Relaxed crystal structures

LaMn6Ge6 (P6/mmm), relaxed in r2SCAN:
{"group": "P6/mmm", "cell": {"a": 5.253, "c": 8.25}, "sites": [["La", "1a", 0, 0, 0], ["Mn", "6i", 0.5, 0, 0.2543], ["Ge", "2c", "1/3", "2/3", 0], ["Ge", "2d", "1/3", "2/3", 0.5], ["Ge", "2e", 0, 0, 0.3496]]}
